Relaxed structures from a DFT study of Mn on Mo's site in free-standing monolayer 2H-MoSe2

They can include metastable forms and reference structures, such as a clean host or a free molecule. Learned potentials proposed many of the starting structures, and made any amorphous part.

A slab (MnMo35Se72, net moment 1 μB), relaxed in HSE06:
108
Lattice="19.6876 0 0 -9.8438 17.05 0 0 0 19" pbc="T T F"
Se 9.843 1.891 7.848
Se 4.918 4.737 7.85
Se 14.767 4.737 7.849
Se -1.642 4.779 7.835
Se 1.64 4.778 7.836
Se -3.284 7.59 7.849
Se -0.001 7.6 7.848
Se 3.282 7.589 7.849
Se 6.559 7.57 7.849
Se 9.843 7.566 7.849
Se 13.127 7.57 7.849
Se -4.922 10.418 7.847
Se -1.642 10.428 7.848
Se 1.64 10.428 7.848
Se 4.92 10.418 7.847
Se 9.842 13.206 7.834
Se -6.566 13.251 7.838
Se -0.001 13.266 7.848
Se 6.565 13.253 7.839
Se -4.927 16.091 7.837
Se 4.925 16.091 7.836
Se -0.002 1.946 7.877
Se 3.27 1.892 7.858
Se 6.557 1.891 7.851
Se 13.129 1.891 7.851
Se 16.416 1.893 7.859
Se 8.2 4.73 7.851
Se 11.485 4.73 7.851
Se 8.195 10.399 7.851
Se 11.492 10.399 7.851
Se -3.286 13.262 7.853
Se 3.285 13.262 7.853
Se -8.265 16.108 7.913
Se -1.645 16.103 7.852
Se 1.643 16.103 7.852
Se 8.261 16.109 7.911
Mo 9.843 0.001 9.5
Mn -0.003 0.112 9.5
Mo 4.918 2.843 9.5
Mo 8.201 2.835 9.5
Mo 11.484 2.835 9.5
Mo 14.767 2.844 9.5
Mo -1.652 2.916 9.5
Mo 1.651 2.914 9.5
Mo -3.283 5.697 9.5
Mo -0.001 5.709 9.5
Mo 3.281 5.697 9.5
Mo 6.558 5.678 9.5
Mo 9.843 5.674 9.5
Mo 13.128 5.678 9.5
Mo -4.924 8.527 9.5
Mo -1.643 8.537 9.5
Mo 1.641 8.537 9.5
Mo 4.922 8.527 9.5
Mo 8.199 8.508 9.5
Mo 11.487 8.508 9.5
Mo 9.843 11.334 9.499
Mo -6.555 11.361 9.5
Mo -3.284 11.366 9.5
Mo -0.001 11.374 9.5
Mo 3.283 11.366 9.5
Mo 6.554 11.362 9.5
Mo 8.226 14.121 9.499
Mo 11.461 14.12 9.499
Mo -4.933 14.209 9.5
Mo -1.642 14.209 9.5
Mo 1.64 14.209 9.5
Mo 4.931 14.21 9.5
Mo -6.538 17.032 9.5
Mo -3.293 17.045 9.5
Mo 3.291 17.045 9.5
Mo 6.535 17.032 9.5
Se -0.002 1.946 11.124
Se 3.27 1.892 11.142
Se 6.557 1.891 11.149
Se 13.129 1.891 11.149
Se 16.415 1.892 11.141
Se 8.2 4.73 11.149
Se 11.485 4.73 11.149
Se 8.195 10.399 11.148
Se 11.491 10.399 11.148
Se -3.287 13.262 11.147
Se 3.285 13.262 11.147
Se -8.265 16.107 11.086
Se -1.645 16.103 11.148
Se 1.643 16.103 11.148
Se 8.261 16.109 11.089
Se 9.843 1.891 11.151
Se 4.918 4.737 11.151
Se 14.767 4.737 11.151
Se -1.642 4.779 11.166
Se 1.64 4.778 11.165
Se -3.284 7.59 11.151
Se -0.001 7.6 11.152
Se 3.282 7.59 11.151
Se 6.559 7.571 11.151
Se 9.843 7.566 11.15
Se 13.127 7.57 11.151
Se -4.922 10.418 11.153
Se -1.642 10.429 11.151
Se 1.64 10.429 11.151
Se 4.92 10.419 11.152
Se 9.842 13.206 11.164
Se -6.566 13.251 11.161
Se -0.001 13.266 11.151
Se 6.565 13.253 11.16
Se -4.927 16.09 11.163
Se 4.924 16.091 11.163

A slab (MnMo35Se72, net moment 1 μB), relaxed in HSE06:
108
Lattice="19.6876 0 0 -9.8438 17.05 0 0 0 19" pbc="T T F"
Se 6.559 1.892 7.846
Se 9.847 1.891 7.848
Se 4.918 4.737 7.847
Se 8.202 4.729 7.848
Se -1.64 4.775 7.842
Se 1.639 4.779 7.838
Se 3.282 7.589 7.849
Se 6.559 7.569 7.846
Se 9.844 7.564 7.845
Se 13.13 7.566 7.847
Se -4.92 10.415 7.841
Se -1.639 10.426 7.846
Se 1.642 10.427 7.849
Se 4.92 10.417 7.847
Se 8.193 10.398 7.847
Se 11.492 10.396 7.844
Se 9.842 13.206 7.83
Se -6.566 13.251 7.83
Se -3.283 13.26 7.845
Se 0.003 13.265 7.846
Se 6.563 13.251 7.839
Se -4.925 16.091 7.829
Se -1.641 16.104 7.847
Se 4.928 16.091 7.843
Se -0.001 1.945 7.88
Se 3.269 1.893 7.856
Se 13.133 1.89 7.857
Se 16.417 1.891 7.866
Se 11.489 4.727 7.851
Se 14.771 4.733 7.855
Se -3.281 7.585 7.851
Se 0 7.597 7.851
Se 3.287 13.262 7.855
Se -8.265 16.109 7.908
Se 1.648 16.103 7.853
Se 8.264 16.108 7.917
Mo 9.845 0 9.499
Mn 0.005 0.111 9.502
Mo 4.92 2.843 9.496
Mo 8.203 2.834 9.497
Mo 11.486 2.834 9.502
Mo 14.77 2.842 9.508
Mo -1.651 2.912 9.508
Mo 1.652 2.914 9.502
Mo -3.281 5.696 9.506
Mo 0.001 5.708 9.505
Mo 3.282 5.696 9.5
Mo 6.559 5.677 9.497
Mo 9.844 5.673 9.497
Mo 13.13 5.677 9.502
Mo -4.922 8.526 9.498
Mo -1.642 8.536 9.501
Mo 1.642 8.537 9.502
Mo 4.923 8.526 9.499
Mo 8.2 8.507 9.495
Mo 11.488 8.507 9.495
Mo 9.843 11.332 9.494
Mo -6.554 11.36 9.491
Mo -3.283 11.365 9.494
Mo 0 11.373 9.499
Mo 3.284 11.365 9.501
Mo 6.554 11.359 9.498
Mo 8.226 14.118 9.5
Mo 11.46 14.119 9.493
Mo -4.932 14.209 9.491
Mo -1.641 14.209 9.495
Mo 1.641 14.209 9.501
Mo 4.932 14.208 9.503
Mo -6.536 17.031 9.494
Mo -3.292 17.044 9.493
Mo 3.293 17.044 9.505
Mo 6.539 17.031 9.507
Se 0.005 1.942 11.128
Se 3.273 1.889 11.138
Se 6.558 1.889 11.144
Se 4.921 4.735 11.148
Se 8.202 4.729 11.146
Se 11.485 4.73 11.15
Se 6.561 7.569 11.148
Se 9.844 7.566 11.146
Se 13.127 7.572 11.149
Se -4.922 10.42 11.147
Se -1.643 10.43 11.149
Se 8.197 10.397 11.144
Se 11.493 10.399 11.141
Se -3.287 13.262 11.139
Se -0.002 13.266 11.149
Se 3.285 13.26 11.149
Se -8.26 16.105 11.084
Se -1.646 16.102 11.143
Se 1.642 16.102 11.15
Se 8.269 16.104 11.089
Se 9.842 1.89 11.151
Se 13.128 1.891 11.155
Se 16.418 1.89 11.151
Se 14.768 4.737 11.156
Se -1.639 4.778 11.171
Se 1.644 4.778 11.168
Se -3.284 7.592 11.153
Se 0 7.601 11.155
Se 3.285 7.589 11.152
Se 1.64 10.429 11.152
Se 4.922 10.416 11.152
Se 6.567 13.248 11.163
Se 9.848 13.203 11.16
Se -6.565 13.251 11.152
Se -4.925 16.088 11.155
Se 4.927 16.088 11.168

A slab (MnMo35Se72, charge -1, net moment 2 μB), relaxed in HSE06:
108
Lattice="19.6876 0 0 -9.8438 17.05 0 0 0 19" pbc="T T F"
Se 16.379 1.914 7.844
Se -1.649 4.762 7.836
Se 1.63 4.765 7.834
Se -3.283 7.587 7.847
Se 6.555 7.573 7.85
Se 13.124 7.577 7.85
Se -4.914 10.413 7.847
Se -1.636 10.422 7.849
Se 1.643 10.425 7.848
Se 4.921 10.422 7.85
Se -6.544 13.241 7.836
Se 9.847 13.228 7.845
Se 0.006 13.26 7.848
Se 6.566 13.267 7.837
Se -4.902 16.079 7.834
Se 1.643 16.1 7.85
Se 4.93 16.103 7.837
Se -0.02 1.905 7.893
Se 3.256 1.88 7.868
Se 6.552 1.887 7.852
Se 9.836 1.89 7.85
Se 13.113 1.891 7.854
Se 4.91 4.73 7.852
Se 8.194 4.731 7.853
Se 11.478 4.734 7.852
Se 14.759 4.747 7.853
Se -0.003 7.59 7.851
Se 3.279 7.584 7.851
Se 9.839 7.573 7.852
Se 8.194 10.41 7.854
Se 11.491 10.408 7.853
Se -3.272 13.253 7.851
Se 3.289 13.266 7.856
Se -8.203 16.08 7.892
Se -1.636 16.097 7.851
Se 8.292 16.153 7.937
Mo 16.355 0.042 9.5
Mn 0.119 0.067 9.5
Mo 4.912 2.836 9.5
Mo 8.194 2.834 9.5
Mo 11.472 2.839 9.5
Mo 1.628 2.909 9.5
Mo 14.747 2.852 9.5
Mo 17.971 2.899 9.5
Mo -3.281 5.703 9.5
Mo -0.004 5.697 9.5
Mo 3.271 5.69 9.5
Mo 6.551 5.679 9.5
Mo 9.836 5.679 9.5
Mo 13.118 5.687 9.5
Mo -4.921 8.526 9.5
Mo -1.643 8.533 9.5
Mo 1.64 8.534 9.5
Mo 4.919 8.527 9.5
Mo 8.195 8.515 9.5
Mo 11.484 8.517 9.5
Mo 9.844 11.345 9.5
Mo -6.545 11.357 9.5
Mo -3.275 11.36 9.5
Mo 0.004 11.369 9.5
Mo 3.282 11.366 9.5
Mo 6.553 11.373 9.5
Mo 8.212 14.142 9.5
Mo 11.497 14.114 9.5
Mo -4.911 14.198 9.5
Mo -1.633 14.203 9.5
Mo 1.641 14.209 9.5
Mo 4.936 14.216 9.5
Mo -6.51 17.005 9.5
Mo -3.28 17.037 9.5
Mo 0.001 17.047 9.5
Mo 3.282 17.038 9.5
Se -0.02 1.905 11.107
Se 3.256 1.88 11.132
Se 6.552 1.887 11.148
Se 13.113 1.891 11.146
Se 4.91 4.73 11.148
Se 8.194 4.731 11.147
Se 11.478 4.734 11.148
Se 14.759 4.747 11.147
Se -0.003 7.59 11.149
Se 3.279 7.584 11.149
Se 9.839 7.573 11.148
Se 8.194 10.41 11.146
Se 11.491 10.408 11.147
Se -3.272 13.253 11.149
Se 3.289 13.266 11.144
Se -8.203 16.08 11.108
Se -1.636 16.097 11.149
Se 8.292 16.153 11.063
Se 9.836 1.89 11.15
Se 16.379 1.914 11.156
Se -1.649 4.762 11.164
Se 1.63 4.765 11.166
Se -3.283 7.587 11.153
Se 6.555 7.573 11.15
Se 13.124 7.577 11.15
Se -4.914 10.413 11.153
Se -1.636 10.422 11.151
Se 1.643 10.425 11.152
Se 4.921 10.422 11.151
Se -6.544 13.241 11.164
Se 9.847 13.228 11.155
Se 0.006 13.26 11.152
Se 6.566 13.267 11.163
Se -4.902 16.079 11.166
Se 1.643 16.1 11.151
Se 4.93 16.103 11.163

A slab (MnMo35Se72, charge -1, net moment 2 μB), relaxed in HSE06:
108
Lattice="19.6876 0 0 -9.8438 17.05 0 0 0 19" pbc="T T F"
Se 3.307 1.912 7.845
Se -1.631 4.764 7.834
Se 1.647 4.76 7.837
Se 3.281 7.586 7.848
Se -4.922 10.421 7.85
Se -1.644 10.424 7.849
Se 1.634 10.421 7.849
Se 4.913 10.412 7.848
Se 6.543 13.24 7.836
Se 9.839 13.228 7.845
Se -6.567 13.265 7.837
Se -0.007 13.259 7.849
Se -4.931 16.103 7.838
Se -1.645 16.1 7.85
Se 4.901 16.078 7.833
Se 0.018 1.902 7.894
Se 6.573 1.89 7.855
Se 9.85 1.89 7.85
Se 13.134 1.886 7.852
Se 16.429 1.88 7.867
Se 4.927 4.746 7.854
Se 8.208 4.733 7.852
Se 11.492 4.73 7.853
Se 14.776 4.73 7.852
Se -3.28 7.584 7.851
Se 0.001 7.589 7.852
Se 6.563 7.576 7.851
Se 9.848 7.573 7.852
Se 13.131 7.572 7.85
Se 8.196 10.407 7.853
Se 11.493 10.41 7.854
Se -3.29 13.265 7.856
Se 3.271 13.252 7.851
Se 1.634 16.097 7.851
Se 8.2 16.078 7.891
Se -8.292 16.151 7.937
Mo 3.331 0.041 9.501
Mn 19.568 0.063 9.5
Mo 8.214 2.838 9.501
Mo 11.492 2.833 9.5
Mo 14.774 2.835 9.5
Mo -1.63 2.908 9.5
Mo 1.715 2.897 9.501
Mo 4.939 2.851 9.501
Mo -3.272 5.689 9.5
Mo 0.002 5.696 9.501
Mo 3.279 5.701 9.501
Mo 6.568 5.686 9.501
Mo 9.85 5.678 9.501
Mo 13.135 5.678 9.5
Mo -4.92 8.526 9.5
Mo -1.641 8.533 9.5
Mo 1.642 8.532 9.501
Mo 4.919 8.525 9.501
Mo 8.202 8.516 9.501
Mo 11.492 8.515 9.501
Mo 9.843 11.345 9.501
Mo -6.553 11.372 9.501
Mo -3.283 11.365 9.501
Mo -0.005 11.368 9.5
Mo 3.274 11.359 9.5
Mo 6.544 11.357 9.5
Mo 8.188 14.113 9.5
Mo 11.476 14.141 9.501
Mo -4.936 14.215 9.501
Mo -1.642 14.208 9.5
Mo 1.632 14.202 9.5
Mo 4.91 14.198 9.5
Mo -3.283 17.037 9.501
Mo -0.002 17.046 9.5
Mo 3.279 17.037 9.5
Mo 6.507 17.006 9.5
Se 0.017 1.903 11.108
Se 6.574 1.89 11.147
Se 13.135 1.886 11.147
Se 16.429 1.879 11.132
Se 4.927 4.746 11.148
Se 8.208 4.733 11.149
Se 11.493 4.73 11.147
Se 14.776 4.73 11.148
Se -3.28 7.583 11.149
Se 0.001 7.589 11.149
Se 9.848 7.572 11.149
Se 8.196 10.408 11.148
Se 11.492 10.41 11.147
Se -3.29 13.265 11.145
Se 3.271 13.252 11.149
Se 1.635 16.097 11.149
Se 8.2 16.079 11.109
Se -8.293 16.151 11.065
Se 3.307 1.912 11.157
Se 9.851 1.89 11.15
Se -1.631 4.763 11.167
Se 1.647 4.76 11.165
Se 3.281 7.586 11.153
Se 6.563 7.576 11.151
Se 13.131 7.572 11.15
Se -4.922 10.421 11.151
Se -1.644 10.424 11.152
Se 1.635 10.421 11.152
Se 4.913 10.413 11.153
Se 6.542 13.24 11.164
Se 9.839 13.228 11.156
Se -6.567 13.265 11.165
Se -0.007 13.259 11.152
Se -4.931 16.102 11.164
Se -1.644 16.1 11.151
Se 4.901 16.078 11.166

A slab (MnMo35Se72, charge -2, net moment 3 μB), relaxed in HSE06:
108
Lattice="19.6876 0 0 -9.8438 17.05 0 0 0 19" pbc="T T F"
Se 9.842 1.892 7.849
Se -1.638 4.758 7.836
Se 1.637 4.758 7.837
Se -3.279 7.586 7.849
Se 3.277 7.585 7.85
Se 13.128 7.581 7.85
Se -4.915 10.419 7.847
Se -1.639 10.421 7.847
Se 1.636 10.421 7.847
Se 4.912 10.417 7.847
Se -6.545 13.254 7.832
Se -0.002 13.257 7.845
Se 3.273 13.257 7.85
Se 6.542 13.252 7.831
Se -4.906 16.092 7.832
Se -1.638 16.097 7.847
Se 1.634 16.097 7.846
Se 4.905 16.09 7.83
Se 0 1.881 7.915
Se 3.288 1.902 7.857
Se 6.564 1.889 7.855
Se 13.121 1.889 7.851
Se 16.398 1.901 7.854
Se 4.917 4.743 7.856
Se 8.201 4.736 7.853
Se 11.486 4.736 7.852
Se 14.769 4.743 7.853
Se -0.001 7.586 7.854
Se 6.558 7.579 7.851
Se 9.843 7.58 7.852
Se 8.195 10.419 7.853
Se 11.49 10.42 7.853
Se -3.277 13.258 7.851
Se 9.842 13.252 7.853
Se -8.219 16.113 7.915
Se 8.217 16.111 7.907
Mo 3.363 0.013 9.5
Mo 16.326 0.013 9.496
Mn 19.683 0.002 9.501
Mo 4.929 2.848 9.502
Mo 8.206 2.839 9.499
Mo 11.48 2.839 9.497
Mo 14.758 2.847 9.498
Mo 1.69 2.907 9.505
Mo 17.995 2.905 9.502
Mo -3.272 5.701 9.5
Mo -0.001 5.694 9.503
Mo 3.27 5.701 9.502
Mo 6.561 5.688 9.5
Mo 9.843 5.684 9.499
Mo 13.126 5.689 9.498
Mo -4.918 8.529 9.499
Mo -1.642 8.535 9.5
Mo 1.64 8.534 9.501
Mo 4.916 8.528 9.5
Mo 8.198 8.524 9.499
Mo 11.488 8.524 9.498
Mo -6.544 11.369 9.498
Mo -3.275 11.363 9.498
Mo -0.002 11.368 9.498
Mo 3.273 11.362 9.498
Mo 6.541 11.367 9.498
Mo 9.842 11.358 9.498
Mo 8.171 14.133 9.498
Mo 11.513 14.133 9.499
Mo -4.916 14.205 9.498
Mo -1.634 14.205 9.497
Mo 1.631 14.204 9.497
Mo 4.912 14.204 9.496
Mo -3.273 17.032 9.499
Mo -0.001 17.045 9.497
Mo 3.271 17.033 9.496
Se -0.001 1.878 11.093
Se 3.29 1.9 11.147
Se 6.566 1.888 11.145
Se 9.844 1.891 11.147
Se 13.12 1.888 11.142
Se 16.395 1.899 11.144
Se 4.919 4.743 11.147
Se 8.202 4.735 11.146
Se 11.486 4.735 11.144
Se 14.768 4.742 11.145
Se -0.002 7.588 11.149
Se 6.559 7.58 11.149
Se 9.844 7.58 11.145
Se 13.127 7.58 11.147
Se -4.915 10.42 11.149
Se 4.913 10.419 11.15
Se 8.195 10.42 11.144
Se 11.49 10.421 11.143
Se -3.276 13.258 11.145
Se -0.001 13.259 11.15
Se 3.273 13.258 11.144
Se 9.841 13.252 11.143
Se -8.22 16.112 11.085
Se -1.636 16.097 11.149
Se 1.635 16.097 11.147
Se 8.216 16.11 11.088
Se -1.64 4.758 11.168
Se 1.638 4.759 11.17
Se -3.28 7.587 11.151
Se 3.278 7.587 11.152
Se -1.639 10.423 11.151
Se 1.636 10.423 11.151
Se -6.545 13.254 11.165
Se 6.541 13.253 11.163
Se -4.906 16.09 11.166
Se 4.904 16.09 11.162

A slab (MnMo35Se72, charge +1), relaxed in rev-vdW-DF2:
108
Lattice="19.8217 0 0 -9.9108 17.1661 0 0 0 19" pbc="T T F"
Se 3.308 1.909 7.817
Se 6.609 1.909 7.825
Se 9.912 1.908 7.824
Se 13.215 1.909 7.826
Se 16.515 1.909 7.818
Se -1.648 4.756 7.823
Se 1.647 4.757 7.823
Se 4.957 4.768 7.824
Se 8.26 4.768 7.825
Se 11.562 4.768 7.825
Se 14.865 4.768 7.825
Se -3.305 7.624 7.827
Se 0 7.624 7.827
Se 3.305 7.624 7.828
Se 6.609 7.629 7.824
Se 9.911 7.628 7.825
Se 13.213 7.629 7.824
Se -4.961 10.492 7.827
Se -1.654 10.489 7.827
Se 1.654 10.489 7.827
Se 4.961 10.492 7.828
Se 8.26 10.489 7.825
Se 11.561 10.489 7.825
Se 9.911 13.347 7.817
Se -6.614 13.36 7.823
Se -3.308 13.354 7.828
Se 0.001 13.354 7.827
Se 3.309 13.355 7.829
Se 6.615 13.361 7.824
Se -4.966 16.214 7.822
Se -1.655 16.216 7.828
Se 1.657 16.216 7.828
Se 4.968 16.214 7.825
Se 0.001 1.826 7.892
Se -8.327 16.251 7.89
Se 8.33 16.253 7.894
Mn 0.001 -0.001 9.501
Mo 3.3 0.012 9.499
Mo 6.597 0.004 9.499
Mo 9.911 0.004 9.499
Mo 13.226 0.004 9.5
Mo 16.525 0.013 9.501
Mo 1.661 2.85 9.499
Mo 18.163 2.849 9.5
Mo 4.955 2.861 9.499
Mo 8.26 2.861 9.499
Mo 11.563 2.861 9.499
Mo 14.867 2.861 9.5
Mo 0 5.71 9.499
Mo 3.302 5.71 9.499
Mo 6.608 5.721 9.499
Mo 9.911 5.722 9.499
Mo 13.214 5.722 9.499
Mo 16.52 5.711 9.499
Mo -1.653 8.578 9.499
Mo 1.653 8.578 9.499
Mo 4.959 8.581 9.499
Mo 8.26 8.583 9.499
Mo 11.562 8.582 9.499
Mo 14.863 8.581 9.499
Mo -3.308 11.445 9.499
Mo 0 11.444 9.499
Mo 3.308 11.445 9.5
Mo 9.91 11.445 9.5
Mo 6.616 11.451 9.5
Mo 13.206 11.451 9.499
Mo -4.966 14.311 9.499
Mo -1.654 14.308 9.499
Mo 1.655 14.308 9.5
Mo 4.967 14.312 9.501
Mo 8.274 14.303 9.501
Mo 11.549 14.303 9.5
Se 0.001 1.826 11.107
Se -8.325 16.251 11.11
Se 8.331 16.253 11.108
Se 3.309 1.91 11.181
Se 6.608 1.909 11.173
Se 9.911 1.909 11.174
Se 13.214 1.909 11.174
Se 16.514 1.91 11.183
Se -1.648 4.757 11.176
Se 1.647 4.757 11.175
Se 4.957 4.768 11.173
Se 8.26 4.769 11.172
Se 11.562 4.769 11.173
Se 14.864 4.769 11.174
Se -3.305 7.624 11.171
Se 0 7.624 11.171
Se 3.305 7.624 11.17
Se 6.609 7.628 11.173
Se 9.911 7.628 11.173
Se 13.213 7.629 11.173
Se -4.961 10.492 11.171
Se -1.654 10.489 11.171
Se 1.654 10.489 11.171
Se 4.961 10.492 11.171
Se 8.26 10.488 11.174
Se 11.561 10.488 11.173
Se 9.912 13.347 11.183
Se -6.614 13.36 11.176
Se -3.308 13.354 11.17
Se 0.001 13.353 11.171
Se 3.309 13.354 11.171
Se 6.615 13.36 11.177
Se -4.966 16.214 11.176
Se -1.655 16.216 11.171
Se 1.656 16.216 11.171
Se 4.968 16.214 11.177

A slab (MnMo35Se72, net moment 1 μB), relaxed in rev-vdW-DF2:
108
Lattice="19.8217 0 0 -9.9108 17.1661 0 0 0 19" pbc="T T F"
Se 3.331 1.924 7.814
Se 6.618 1.908 7.828
Se 9.915 1.907 7.826
Se 13.215 1.903 7.828
Se 16.518 1.899 7.823
Se -1.639 4.744 7.825
Se 1.652 4.761 7.815
Se 4.961 4.778 7.828
Se 8.263 4.771 7.827
Se 11.567 4.769 7.828
Se 14.871 4.763 7.829
Se -3.303 7.62 7.83
Se -0.001 7.62 7.831
Se 3.303 7.627 7.827
Se 6.609 7.634 7.827
Se 9.913 7.633 7.828
Se 13.216 7.63 7.827
Se -4.963 10.496 7.83
Se -1.657 10.487 7.827
Se 1.647 10.487 7.827
Se 4.952 10.489 7.828
Se 8.256 10.493 7.828
Se 11.56 10.497 7.83
Se -0.006 13.349 7.827
Se 3.297 13.348 7.829
Se -6.622 13.375 7.825
Se -3.312 13.355 7.831
Se 6.596 13.35 7.822
Se 9.904 13.356 7.824
Se -4.962 16.217 7.815
Se -1.655 16.213 7.827
Se 1.649 16.21 7.828
Se 4.949 16.204 7.822
Se 0.021 1.803 7.908
Se 8.29 16.231 7.881
Se -8.339 16.283 7.907
Mo 3.343 0.044 9.5
Mo 9.91 0 9.499
Mo 18.161 2.843 9.501
Mo 1.709 2.874 9.501
Mo 4.97 2.87 9.499
Mo 8.268 2.863 9.499
Mo 11.566 2.86 9.5
Mo 14.868 2.853 9.501
Mo -3.293 5.707 9.5
Mo 0.005 5.704 9.5
Mo 3.297 5.721 9.5
Mo 6.613 5.728 9.499
Mo 9.915 5.725 9.499
Mo 13.219 5.722 9.5
Mo -4.957 8.582 9.5
Mo -1.654 8.578 9.5
Mo 1.652 8.579 9.5
Mo 4.955 8.583 9.5
Mo 8.26 8.587 9.5
Mo 11.565 8.587 9.5
Mo -3.308 11.444 9.499
Mo -0.005 11.441 9.5
Mo 3.299 11.441 9.5
Mo 6.603 11.446 9.501
Mo 9.905 11.45 9.501
Mo -6.614 11.461 9.5
Mo -4.968 14.318 9.5
Mo -1.655 14.307 9.499
Mo 1.647 14.303 9.5
Mo 4.95 14.302 9.501
Mo 8.244 14.29 9.502
Mo 11.544 14.307 9.501
Mn 9.831 17.12 9.502
Mo -3.308 17.161 9.499
Mo 3.303 17.161 9.501
Mo 6.586 17.161 9.502
Se 0.021 1.805 11.095
Se 8.29 16.231 11.124
Se -8.337 16.283 11.095
Se 3.332 1.924 11.186
Se 6.618 1.908 11.17
Se 9.915 1.907 11.173
Se 13.215 1.904 11.173
Se 16.518 1.9 11.179
Se -1.639 4.744 11.176
Se 1.652 4.762 11.185
Se 4.961 4.777 11.171
Se 8.263 4.771 11.172
Se 11.566 4.769 11.172
Se 14.871 4.764 11.171
Se -3.303 7.62 11.17
Se -0.001 7.62 11.168
Se 3.303 7.627 11.172
Se 6.609 7.633 11.173
Se 9.913 7.633 11.172
Se 13.216 7.63 11.173
Se -4.962 10.496 11.17
Se -1.657 10.487 11.172
Se 1.647 10.486 11.172
Se 4.952 10.489 11.173
Se 8.256 10.493 11.173
Se 11.561 10.497 11.171
Se -0.006 13.349 11.172
Se 3.296 13.347 11.172
Se 6.596 13.349 11.181
Se -6.621 13.375 11.176
Se -3.312 13.355 11.168
Se 9.905 13.355 11.179
Se -4.961 16.217 11.184
Se -1.655 16.213 11.172
Se 1.648 16.21 11.172
Se 4.948 16.204 11.181

A slab (MnMo35Se72, charge -1, net moment 2 μB), relaxed in rev-vdW-DF2:
108
Lattice="19.8217 0 0 -9.9108 17.1661 0 0 0 19" pbc="T T F"
Se 3.32 1.921 7.819
Se 6.613 1.903 7.831
Se 9.916 1.903 7.828
Se 13.224 1.9 7.83
Se 16.535 1.897 7.834
Se -1.641 4.777 7.819
Se 1.653 4.779 7.816
Se 4.957 4.774 7.83
Se 8.262 4.766 7.83
Se 11.57 4.764 7.83
Se 14.877 4.764 7.83
Se -3.301 7.632 7.829
Se 0.001 7.636 7.829
Se 3.303 7.633 7.827
Se 6.606 7.63 7.828
Se 9.914 7.628 7.829
Se 13.22 7.627 7.828
Se -4.957 10.496 7.828
Se -1.655 10.495 7.827
Se 1.648 10.493 7.827
Se 4.952 10.489 7.827
Se 8.255 10.485 7.83
Se 11.569 10.488 7.831
Se 3.299 13.348 7.829
Se 6.599 13.346 7.816
Se 9.908 13.33 7.818
Se -6.617 13.365 7.815
Se -3.313 13.357 7.834
Se -0.005 13.352 7.826
Se -4.971 16.213 7.814
Se -1.657 16.211 7.828
Se 1.651 16.209 7.829
Se 4.954 16.199 7.818
Se 0.012 1.879 7.88
Se 8.293 16.218 7.882
Se -8.381 16.283 7.939
Mo 3.34 0.035 9.5
Mn 19.704 0.072 9.5
Mo -1.646 2.892 9.5
Mo 1.709 2.898 9.5
Mo 4.965 2.867 9.5
Mo 8.266 2.858 9.5
Mo 11.569 2.855 9.5
Mo 14.876 2.856 9.5
Mo -3.293 5.724 9.5
Mo 0.004 5.728 9.5
Mo 3.298 5.73 9.5
Mo 6.61 5.725 9.5
Mo 9.916 5.719 9.5
Mo 13.223 5.719 9.5
Mo -4.953 8.586 9.5
Mo -1.652 8.589 9.5
Mo 1.652 8.589 9.5
Mo 4.953 8.584 9.5
Mo 8.258 8.579 9.5
Mo 11.569 8.579 9.5
Mo -3.306 11.445 9.5
Mo -0.004 11.446 9.5
Mo 3.299 11.441 9.5
Mo 6.597 11.445 9.5
Mo 9.91 11.433 9.5
Mo -6.602 11.457 9.5
Mo 8.258 14.237 9.5
Mo -4.972 14.315 9.5
Mo -1.653 14.306 9.5
Mo 1.647 14.302 9.5
Mo 4.953 14.299 9.5
Mo 11.547 14.256 9.5
Mo 6.584 17.145 9.5
Mo -3.312 17.155 9.5
Mo -0.001 17.163 9.5
Mo 3.308 17.155 9.5
Se 0.012 1.879 11.12
Se 8.293 16.218 11.118
Se -8.38 16.283 11.062
Se 3.32 1.921 11.181
Se 6.613 1.903 11.169
Se 9.916 1.903 11.172
Se 13.224 1.9 11.17
Se 16.536 1.897 11.166
Se -1.641 4.777 11.181
Se 1.652 4.779 11.184
Se 4.957 4.774 11.17
Se 8.262 4.766 11.17
Se 11.57 4.764 11.17
Se 14.877 4.764 11.17
Se -3.301 7.632 11.171
Se 0.001 7.636 11.171
Se 3.303 7.633 11.173
Se 6.607 7.63 11.172
Se 9.914 7.628 11.17
Se 13.22 7.627 11.172
Se -4.957 10.496 11.172
Se -1.655 10.495 11.173
Se 1.648 10.493 11.173
Se 4.952 10.489 11.173
Se 8.254 10.485 11.17
Se 11.569 10.488 11.169
Se 3.299 13.348 11.17
Se 6.599 13.346 11.184
Se 9.907 13.33 11.182
Se -6.616 13.365 11.185
Se -3.313 13.357 11.166
Se -0.005 13.352 11.173
Se -4.971 16.213 11.186
Se -1.657 16.211 11.172
Se 1.651 16.209 11.171
Se 4.954 16.199 11.182
